Relaxed structures from a DFT study of NbZn3 (Pm-3m)

They can include metastable forms and reference structures, such as a clean host or a free molecule. Learned potentials proposed many of the starting structures, and made any amorphous part.

A crystal (NbZn3), relaxed in rev-vdW-DF2:
{"group": "Pm-3m", "cell": {"a": 3.918}, "sites": [["Nb", "1a", 0, 0, 0], ["Zn", "3c", 0, 0.5, 0.5]]}
